Relaxed surfaces of InCsSb4 (C2)

Miller indices refer to the conventional cell with roughly a = 11.9 Å, b = 5.2 Å, c = 8.2 Å, beta = 109.0°. A slab's termination, or an adsorbate's site, needn't be the most stable one. Unless it was free, the lattice is the bulk crystal's, which may come from another functional.

A (001) slab (4 Cs, 4 In and 16 Sb atoms), relaxed in r2SCAN+rVV10 with the first 10 atoms held:
24
Lattice="6.4641 0 0 -2.381 9.4289 0 0 0 32.2187" pbc="T T F"
Sb -0.334 3.593 13.345
Sb 1.708 8.307 13.345
Sb 2.373 1.087 13.519
Sb 4.415 5.801 13.519
Cs 5.811 0.853 16.109
Cs 1.388 5.568 16.109
Sb 3.911 3.22 18.699
Sb -0.512 7.935 18.699
Sb 1.126 2.961 18.873
Sb 3.168 7.675 18.873
Cs 1.086 0.102 8.47
Sb 5.64 2.437 10.794
Sb 1.214 7.182 10.77
Sb 2.853 2.258 10.944
Sb -1.591 6.896 10.939
In 2.051 4.75 12.132
In -2.363 9.422 12.196
In 0.284 5.465 20.037
In 4.777 0.782 20.11
Sb 4.385 4.283 21.29
Sb 0.017 9.115 21.264
Sb 0.642 1.853 21.449
Sb 2.675 6.5 21.423
Cs -0.379 6.373 23.74

A (001) slab (4 Cs, 4 In and 16 Sb atoms), relaxed in r2SCAN+rVV10:
24
Lattice="5.1375 0 0 0 11.8637 0 0 0 32.2187" pbc="T T F"
Cs 4.605 0.961 8.554
Sb 0.636 4.164 10.773
Sb 4.551 7.653 10.798
Sb 3.21 10.116 10.804
Sb 1.959 1.72 11.067
In 2.563 5.959 12.033
In 5.106 11.819 12.254
Sb 4.53 4.219 13.328
Sb 0.599 7.644 13.399
Sb 1.979 10.077 13.367
Sb 3.228 1.755 13.604
Cs 2.043 5.111 16.049
Cs 4.612 10.808 16.17
Sb 0.659 2.3 18.614
Sb 3.168 8.274 18.82
Sb 4.548 5.841 18.852
Sb 1.961 11.7 18.891
In 2.537 4.099 19.965
In 5.132 9.96 20.185
Sb 4.527 2.335 21.152
Sb 0.642 5.803 21.415
Sb 1.982 8.266 21.421
Sb 3.204 11.755 21.446
Cs 2.036 3.093 23.665

A (001) slab (2 Cs, 2 In and 8 Sb atoms), relaxed in r2SCAN+rVV10 with the first 4 atoms held:
12
Lattice="5.1375 0 0 -2.5688 5.9318 0 0 0 29.6288" pbc="T T F"
In 5.113 0 12.15
Sb -0.596 4.198 13.345
Sb 3.197 1.746 13.519
Cs 2.045 4.993 16.109
Cs 4.61 0.944 8.32
Sb 0.619 4.189 10.755
Sb 1.978 1.74 10.936
Sb 0.602 2.345 18.561
Sb -0.608 5.828 18.722
In 2.538 4.06 20.002
Sb -0.587 2.366 21.156
Sb 0.622 5.822 21.268

A (101) slab (10 Cs, 10 In and 40 Sb atoms), relaxed in r2SCAN+rVV10 with the first 24 atoms held:
60
Lattice="10.2751 0 0 0 15.8595 0 0 0 31.1901" pbc="T T F"
Sb 0.628 9.892 12.959
Sb 5.766 9.892 12.959
Sb 3.197 6.409 14.114
Sb 8.335 6.409 14.114
Sb 4.542 12.82 14.848
Sb 9.68 12.82 14.848
Cs 4.614 2.79 15.018
Cs 9.751 2.79 15.018
In 2.544 10.72 15.018
In 7.681 10.72 15.018
Sb 4.542 8.621 15.188
Sb 9.68 8.621 15.188
Sb 3.197 15.031 15.921
Sb 8.335 15.031 15.921
Sb 0.628 11.549 17.076
Sb 5.766 11.549 17.076
Sb 1.973 2.099 17.81
Sb 7.111 2.099 17.81
In 5.113 0 17.98
In 10.25 0 17.98
Cs 2.045 7.93 17.98
Cs 7.183 7.93 17.98
Sb 1.973 13.76 18.15
Sb 7.111 13.76 18.15
Sb 5.081 14.827 7.948
Sb 9.516 2.381 8.65
Sb 4.815 2.854 8.705
In 7.539 0.282 9.067
Sb 6.154 12.503 9.11
Sb 8.734 13.548 9.144
In 3.135 0.649 9.298
Cs 4.555 8.65 9.305
Cs 9.213 9.804 9.494
Sb 8.31 4.599 9.945
Sb 3.252 4.827 9.94
Sb 0.713 1.187 10.795
Sb 5.677 1.381 11.012
Sb 1.908 7.649 11.864
Sb 7.11 7.667 11.887
Cs 2.039 13.523 11.918
In 10.211 5.514 11.957
In 5.101 5.585 12.049
Sb 1.968 3.39 12.056
Sb 7.082 3.473 12.261
Cs 7.095 14.101 12.486
Sb 5.716 4.308 18.836
Sb 0.678 4.357 18.861
Sb 3.245 0.875 20.049
Sb 8.411 0.911 20.052
Sb 4.587 7.552 20.66
Cs 9.771 11.698 20.737
Cs 4.473 12.311 20.714
In 7.691 4.987 20.817
In 2.69 5.205 20.835
Sb 9.102 7.72 20.971
Sb 4.593 3.087 21.175
Sb 9.788 3.123 21.157
Sb 2.564 9.132 21.842
Sb 6.689 7.008 22.544
Sb 1.002 6.929 22.583
